Relaxed point defects in Al2GeO5 (Cc)

Each is one defect in a periodic cell, named by the atoms that it adds and removes. Nearby atoms may have rearranged, and its site needn't be the most stable one. Unless it was free, the lattice is the bulk crystal's, which may come from another functional.

One interstitial F atom (Al24FGe12O60, charge -1), loosely relaxed in r2SCAN:
97
Lattice="-9.5016 0 0.0195 -2.3365 7.2146 -6.3045 -2.3365 -7.2146 -6.3045" pbc="T T T"
O -12.72 -0.834 -11.801
Ge -8.747 0.028 -11.207
O -10.017 -1.433 -11.027
O -5.303 1.023 -11.037
Al -11.47 0.029 -10.792
O -11.903 1.85 -10.594
O -7.307 -0.714 -10.426
O -5.042 -1.645 -9.824
O -9.688 0.817 -9.756
O -4.958 3.22 -9.761
F -12.988 0.1 -9.74
Al -10.621 2.456 -9.451
Al -10.55 -2.403 -9.438
Al -5.947 0.074 -9.422
O -6.806 -3.198 -9.104
O -6.874 1.694 -9.114
O -11.299 -0.866 -8.948
O -4.469 -4.05 -8.493
O -9.109 -1.691 -8.482
O -9.239 3.182 -8.465
O -4.742 0.791 -8.19
Ge -5.163 -2.409 -8.082
Ge -9.928 4.828 -8.053
Ge -9.914 -4.822 -8.018
Ge -9.884 -0.076 -8.04
Ge -5.229 2.48 -8.012
O -11.191 -3.389 -7.859
O -6.497 -0.995 -7.876
Al -3.137 0.042 -7.937
O -11.28 1.432 -7.924
O -6.498 3.88 -7.87
Al -3.065 -4.806 -7.695
Al -7.77 -2.445 -7.66
Al -7.858 2.408 -7.662
Al -3.074 4.816 -7.712
O -3.716 -1.624 -7.356
O -3.764 3.183 -7.265
O -8.486 5.563 -7.288
O -8.491 -4.077 -7.222
O -8.512 0.753 -7.243
O -10.934 -5.602 -6.609
O -6.144 -3.189 -6.629
O -6.264 1.687 -6.576
O -10.924 4.008 -6.635
O -6.153 6.423 -6.629
O -10.782 -0.824 -6.545
Al -7.103 -4.839 -6.275
Al -11.842 -2.379 -6.314
Al -7.114 -0.007 -6.289
Al -2.366 2.364 -6.34
Al -7.127 4.804 -6.277
Al -2.366 7.187 -6.31
O -3.258 -4.008 -5.967
O -3.21 0.746 -5.976
O -3.273 5.582 -5.976
O -7.989 -6.471 -5.944
O -7.99 -1.631 -5.929
O -8.06 3.217 -5.93
O -5.686 -5.551 -5.342
O -10.458 -3.11 -5.319
O -5.681 -0.726 -5.347
O -10.431 1.678 -5.342
O -5.695 4.071 -5.317
Ge -11.13 -4.751 -4.899
Ge -6.373 -2.364 -4.903
Ge -11.116 0.029 -4.928
Ge -6.383 2.43 -4.875
Ge -11.124 4.812 -4.919
O -7.632 -3.788 -4.716
O -2.948 -1.417 -4.749
O -7.7 0.989 -4.701
O -2.928 3.375 -4.749
Al -4.255 0.025 -4.582
Al -4.295 -4.778 -4.544
Al -9.039 -2.369 -4.536
Al -9.049 2.437 -4.531
Al -4.28 4.846 -4.531
O -4.948 -3.117 -4.118
O -9.71 -0.721 -4.085
O -4.941 1.664 -4.134
O -9.704 4.093 -4.07
O -7.354 -1.571 -3.458
O -2.6 0.812 -3.482
O -7.338 3.194 -3.442
Al -3.563 -2.342 -3.168
Al -3.552 2.438 -3.161
Al -8.325 0.049 -3.134
O -9.209 -3.142 -2.799
O -4.459 -0.734 -2.818
O -9.219 1.664 -2.789
O -2.146 -1.637 -2.197
O -6.895 0.762 -2.158
Ge -2.834 0.003 -1.764
O -8.913 -0.96 -1.589
O -4.138 1.44 -1.581
Al -5.476 -0.004 -1.386
O -1.415 0.758 -0.969

One interstitial F atom (Al24FGe12O60, charge +1), loosely relaxed in r2SCAN:
97
Lattice="-9.5016 0 0.0195 -2.3365 7.2146 -6.3045 -2.3365 -7.2146 -6.3045" pbc="T T T"
O -12.728 -0.786 -11.619
Ge -8.675 -0.022 -11.186
O -9.987 -1.464 -11.024
O -5.235 0.944 -11.048
Al -11.328 -0.015 -10.841
O -7.258 -0.794 -10.424
O -12.007 1.625 -10.402
O -4.908 -1.636 -9.772
O -9.662 0.755 -9.767
O -4.931 3.143 -9.766
Al -10.613 -2.41 -9.453
Al -5.892 -0.007 -9.474
Al -10.609 2.399 -9.451
O -6.748 -3.195 -9.105
O -11.517 -0.801 -9.105
O -6.793 1.602 -9.115
O -4.468 0.716 -8.582
O -4.43 -4.066 -8.464
O -9.219 -1.681 -8.458
O -9.19 3.135 -8.492
Ge -9.87 -4.864 -8.058
Ge -5.133 -2.432 -8.051
Ge -5.128 2.333 -8.064
Ge -9.881 4.77 -8.065
Ge -9.902 -0.041 -8.036
O -11.183 -3.419 -7.891
O -6.456 -1.006 -7.879
O -11.167 1.415 -7.905
O -6.465 3.783 -7.855
Al -3.063 -0.048 -7.829
Al -3.03 -4.866 -7.698
Al -7.794 -2.457 -7.707
Al -7.796 2.353 -7.708
Al -3.041 4.806 -7.734
O -8.448 -4.113 -7.283
O -3.71 3.166 -7.334
O -3.704 -1.677 -7.247
O -8.493 0.723 -7.247
O -8.472 5.517 -7.245
O -10.847 -5.649 -6.623
O -6.127 -3.243 -6.62
O -10.934 -0.777 -6.552
O -6.145 1.566 -6.629
O -10.842 4.001 -6.618
O -6.141 6.395 -6.615
Al -11.768 -2.504 -6.352
Al -11.783 2.44 -6.371
Al -7.072 -4.881 -6.305
Al -7.135 -0.078 -6.313
O -3.488 1.032 -6.341
Al -7.09 4.756 -6.282
Al -11.799 7.153 -6.265
O -3.201 -4.087 -5.966
O -8.021 -1.699 -5.966
O -3.206 5.532 -5.958
O -7.982 -6.479 -5.937
O -7.986 3.13 -5.941
O -10.367 -3.232 -5.369
O -5.655 -5.601 -5.335
O -5.761 -0.82 -5.337
O -3.319 0.075 -5.33
O -10.454 1.648 -5.335
O -5.657 4.038 -5.348
Ge -11.092 -4.843 -4.897
Ge -6.373 -2.485 -4.91
Ge -6.39 2.429 -4.94
Ge -11.096 4.799 -4.889
Ge -11.033 0.054 -4.768
O -7.656 -3.887 -4.729
O -7.667 0.939 -4.722
O -2.895 3.34 -4.745
Al -4.238 -4.837 -4.556
Al -9.004 -2.453 -4.557
F -2.724 -1.855 -4.594
Al -4.241 4.774 -4.552
Al -9.015 2.395 -4.526
Al -4.732 0.019 -4.262
O -4.923 -3.182 -4.118
O -9.666 -0.803 -4.079
O -4.969 1.715 -4.071
O -9.679 4.036 -4.101
O -7.316 -1.64 -3.466
O -7.342 3.174 -3.471
O -2.411 0.812 -3.302
Al -8.267 -0.011 -3.123
Al -3.481 2.415 -3.131
Al -3.57 -2.487 -3.049
O -9.171 -3.186 -2.806
O -4.456 -0.845 -2.781
O -9.176 1.599 -2.795
O -2.143 -1.668 -2.163
O -6.822 0.705 -2.194
Ge -2.754 -0.018 -1.681
O -8.852 -0.999 -1.569
O -4.105 1.374 -1.572
Al -5.455 -0.053 -1.311
O -1.347 0.718 -0.893

One interstitial F atom (Al24FGe12O60, charge +3), loosely relaxed in r2SCAN:
97
Lattice="-9.5016 0 0.0195 -2.3365 7.2146 -6.3045 -2.3365 -7.2146 -6.3045" pbc="T T T"
O -12.778 -0.766 -11.63
Ge -8.704 0.03 -11.182
O -5.275 0.951 -11.054
O -10.029 -1.401 -10.996
Al -11.376 0.003 -10.846
O -7.293 -0.73 -10.39
O -12.046 1.652 -10.437
O -4.946 -1.614 -9.776
O -9.693 0.839 -9.774
O -4.863 3.188 -9.818
Al -10.656 -2.375 -9.448
Al -5.902 0.011 -9.446
Al -10.711 2.451 -9.449
O -6.81 -3.186 -9.149
O -11.552 -0.752 -9.111
O -6.769 1.769 -9.119
O -4.497 -4.087 -8.506
O -9.236 -1.653 -8.507
O -4.483 0.74 -8.518
O -9.276 3.226 -8.52
Ge -9.905 -4.835 -8.101
Ge -5.169 -2.435 -8.104
Ge -9.922 -0.008 -8.103
Ge -5.133 2.375 -8.138
Ge -9.874 4.865 -8.016
O -11.218 -3.399 -7.894
O -6.477 -0.968 -7.89
O -11.246 1.453 -7.893
Al -3.071 -4.842 -7.762
Al -7.827 -2.428 -7.774
Al -3.073 -0.014 -7.752
O -6.544 4.074 -7.834
Al -7.905 2.397 -7.689
Al -3.007 4.779 -7.552
O -8.518 -4.063 -7.272
O -3.762 -1.664 -7.294
O -8.508 0.75 -7.301
O -3.783 3.148 -7.263
O -8.524 5.616 -7.178
O -10.874 -5.641 -6.651
O -6.204 -3.206 -6.695
O -10.885 -0.8 -6.664
O -6.186 1.698 -6.697
O -10.94 4.027 -6.66
O -6.14 6.424 -6.57
Al -11.869 -2.441 -6.408
Al -7.099 0.008 -6.354
Al -7.116 -4.849 -6.319
Al -2.37 2.381 -6.328
Al -2.342 7.167 -6.316
Al -7.167 4.838 -6.174
O -3.211 -4.078 -5.988
O -8.012 -1.616 -5.99
O -3.235 0.743 -5.99
O -8.037 3.192 -5.981
O -8.027 -6.427 -5.93
O -3.25 5.581 -5.92
O -5.685 -5.577 -5.374
O -10.422 1.683 -5.356
O -5.66 -0.777 -5.33
O -5.704 4.052 -5.346
O -10.501 -3.101 -5.237
Ge -6.476 -2.356 -5.052
Ge -11.119 -4.891 -4.972
Ge -11.125 0.079 -5.011
Ge -6.355 2.404 -4.919
Ge -11.131 4.816 -4.87
O -7.708 -3.822 -4.76
O -2.858 -1.438 -4.781
O -7.686 0.955 -4.771
O -2.927 3.367 -4.755
Al -4.235 -4.884 -4.639
Al -8.937 -2.406 -4.608
Al -4.219 -0.034 -4.583
Al -9.014 2.433 -4.555
Al -4.299 4.823 -4.552
F -5.077 -3.328 -4.471
O -9.829 -0.844 -4.099
O -4.952 1.598 -4.146
O -9.702 4.066 -4.11
Al -1.806 -2.381 -3.663
O -7.403 -1.638 -3.504
O -2.672 0.711 -3.498
O -7.367 3.185 -3.5
Al -8.325 0.023 -3.162
Al -3.572 2.404 -3.179
O -9.446 -3.145 -2.909
O -9.219 1.62 -2.835
O -4.507 -2.327 -2.714
O -4.465 -0.85 -2.636
O -6.889 0.739 -2.214
O -2.005 -1.632 -2.108
Ge -2.807 -0.041 -1.699
O -8.861 -0.989 -1.584
O -4.16 1.364 -1.609
Al -5.544 0.041 -1.287
O -1.386 0.742 -0.971

One interstitial F atom (Al24FGe12O60, atomic moments summing to 0.9 μB), loosely relaxed in r2SCAN:
97
Lattice="-9.5016 0 0.0195 -2.3365 7.2146 -6.3045 -2.3365 -7.2146 -6.3045" pbc="T T T"
O -12.762 -0.757 -11.641
Ge -8.71 0.025 -11.235
O -9.997 -1.429 -11.044
O -5.309 1.018 -11.044
Al -11.359 0.024 -10.839
O -11.926 1.769 -10.558
O -7.302 -0.731 -10.43
O -5.032 -1.651 -9.81
O -9.667 0.824 -9.781
O -4.931 3.213 -9.764
Al -10.584 -2.394 -9.454
F -3.733 0.292 -9.453
Al -10.626 2.455 -9.458
Al -5.953 0.042 -9.436
O -6.813 -3.199 -9.11
O -11.374 -0.809 -9.069
O -6.823 1.689 -9.112
O -4.471 -4.056 -8.498
O -9.162 -1.679 -8.486
O -9.233 3.179 -8.478
Ge -5.171 -2.424 -8.078
Ge -9.898 -0.05 -8.087
Ge -9.915 4.824 -8.059
Ge -9.915 -4.819 -8.038
O -4.798 0.773 -7.979
Ge -5.231 2.558 -8.024
O -11.204 -3.383 -7.873
O -6.508 -0.999 -7.886
O -11.256 1.438 -7.91
O -6.507 3.901 -7.888
Al -3.057 0 -7.761
Al -3.065 -4.814 -7.709
Al -7.798 -2.439 -7.681
Al -7.86 2.396 -7.68
Al -3.06 4.83 -7.714
O -3.729 -1.648 -7.33
O -8.515 0.744 -7.265
O -3.744 3.183 -7.275
O -8.495 5.575 -7.269
O -8.495 -4.074 -7.238
O -10.92 -5.606 -6.619
O -6.148 -3.195 -6.632
O -10.874 -0.796 -6.614
O -6.243 1.667 -6.604
O -10.902 4.024 -6.623
O -6.136 6.418 -6.64
Al -7.1 -4.836 -6.294
Al -11.845 -2.411 -6.31
Al -7.137 -0.025 -6.288
Al -2.344 2.384 -6.323
Al -7.118 4.805 -6.285
Al -2.365 7.195 -6.297
O -7.977 -6.467 -5.964
O -3.247 -4.024 -5.968
O -3.211 0.76 -5.959
O -3.256 5.58 -5.97
O -8.004 -1.64 -5.943
O -8.032 3.196 -5.948
O -5.677 -5.55 -5.355
O -5.684 -0.731 -5.357
O -10.444 -3.128 -5.326
O -10.422 1.666 -5.344
O -5.683 4.059 -5.34
Ge -11.115 -4.774 -4.918
Ge -6.371 -2.374 -4.911
Ge -11.116 0.026 -4.921
Ge -6.38 2.43 -4.876
Ge -11.123 4.819 -4.903
O -2.937 -1.419 -4.757
O -7.644 -3.802 -4.724
O -7.693 0.987 -4.717
O -2.922 3.374 -4.749
Al -4.286 -4.782 -4.562
Al -4.267 0.022 -4.571
Al -9.029 -2.381 -4.54
Al -9.039 2.429 -4.538
Al -4.275 4.829 -4.538
O -4.939 -3.125 -4.13
O -9.704 -0.73 -4.106
O -4.943 1.663 -4.139
O -9.696 4.083 -4.094
O -7.352 -1.58 -3.465
O -2.597 0.806 -3.484
O -7.343 3.202 -3.457
Al -3.558 -2.332 -3.187
Al -3.553 2.432 -3.162
Al -8.319 0.045 -3.139
O -9.205 -3.144 -2.8
O -4.463 -0.742 -2.827
O -9.214 1.658 -2.798
O -2.138 -1.64 -2.204
O -6.89 0.767 -2.178
Ge -2.823 0.003 -1.77
O -8.89 -0.957 -1.57
O -4.133 1.436 -1.59
Al -5.476 0 -1.408
O -1.406 0.753 -0.972

One interstitial F atom (Al24FGe12O60, charge +2, atomic moments summing to 0.9 μB), loosely relaxed in r2SCAN:
97
Lattice="-9.5016 0 0.0195 -2.3365 7.2146 -6.3045 -2.3365 -7.2146 -6.3045" pbc="T T T"
O -12.729 -0.778 -11.636
Ge -8.706 -0.032 -11.185
O -5.209 0.914 -11.055
O -9.995 -1.433 -11.045
Al -11.36 0.004 -10.813
O -7.262 -0.771 -10.443
O -12.018 1.651 -10.387
O -4.916 -1.632 -9.786
O -9.671 0.788 -9.767
O -4.877 3.121 -9.802
Al -10.632 -2.384 -9.46
Al -5.87 -0.026 -9.452
Al -10.631 2.424 -9.432
O -6.763 1.606 -9.153
O -6.782 -3.18 -9.133
O -11.527 -0.777 -9.099
O -4.467 -4.078 -8.496
O -9.22 -1.655 -8.495
O -4.45 0.703 -8.498
O -9.183 3.183 -8.521
Ge -9.901 -4.801 -8.074
Ge -5.142 -2.434 -8.08
Ge -9.896 -0.021 -8.056
Ge -5.123 2.32 -8.055
Ge -9.91 4.798 -8.064
O -11.207 -3.384 -7.881
O -6.463 -1.003 -7.887
O -11.19 1.418 -7.875
O -6.41 3.773 -7.91
Al -3.034 -4.806 -7.736
Al -7.812 -2.431 -7.749
Al -3.036 -0.044 -7.726
Al -7.8 2.37 -7.737
Al -3.041 4.794 -7.682
O -8.476 -4.068 -7.273
O -3.73 -1.682 -7.264
O -8.476 0.739 -7.278
O -3.725 3.135 -7.29
O -8.504 5.573 -7.239
O -6.191 6.429 -6.683
O -10.855 -5.618 -6.623
O -6.141 -3.225 -6.636
O -10.896 -0.816 -6.601
O -6.119 1.568 -6.63
O -10.88 4.002 -6.629
Al -7.099 -4.839 -6.288
Al -11.837 -2.456 -6.313
Al -7.104 -0.026 -6.318
Al -11.822 2.375 -6.31
Al -7.091 4.765 -6.31
Al -11.789 7.161 -6.295
O -3.227 -4.084 -5.962
O -8.014 -1.65 -5.969
O -3.219 0.752 -5.996
O -7.975 3.147 -5.983
O -3.226 5.561 -5.971
O -8.027 -6.42 -5.906
O -5.677 -5.641 -5.384
O -5.667 4.051 -5.368
O -10.439 -3.158 -5.317
O -5.666 -0.807 -5.343
O -10.424 1.646 -5.327
Ge -6.502 -2.378 -5.007
Ge -11.061 -4.834 -4.937
Ge -11.1 0.021 -4.904
Ge -6.371 2.419 -4.93
Ge -11.096 4.804 -4.903
O -2.906 3.365 -4.753
Al -4.205 -5.014 -4.652
O -7.674 -3.845 -4.734
O -2.974 -1.449 -4.706
Al -4.259 0.066 -4.69
O -7.665 0.964 -4.737
Al -9.013 2.412 -4.555
Al -4.254 4.796 -4.575
Al -9.056 -2.393 -4.516
F -5.016 -3.425 -4.333
O -4.933 1.665 -4.158
O -9.716 -0.751 -4.092
O -9.674 4.055 -4.119
O -7.388 -1.618 -3.502
O -2.636 0.754 -3.466
O -7.341 3.204 -3.485
Al -3.227 -2.5 -3.203
Al -3.547 2.436 -3.174
Al -8.315 0.041 -3.145
O -4.914 -1.82 -2.963
O -9.209 -3.172 -2.792
O -4.704 -0.481 -2.827
O -9.209 1.649 -2.814
O -2.132 -1.592 -2.155
O -6.912 0.77 -2.172
Ge -2.767 0.075 -1.673
O -8.87 -0.98 -1.577
O -4.126 1.427 -1.58
Al -5.587 0.072 -1.244
O -1.342 0.77 -0.937
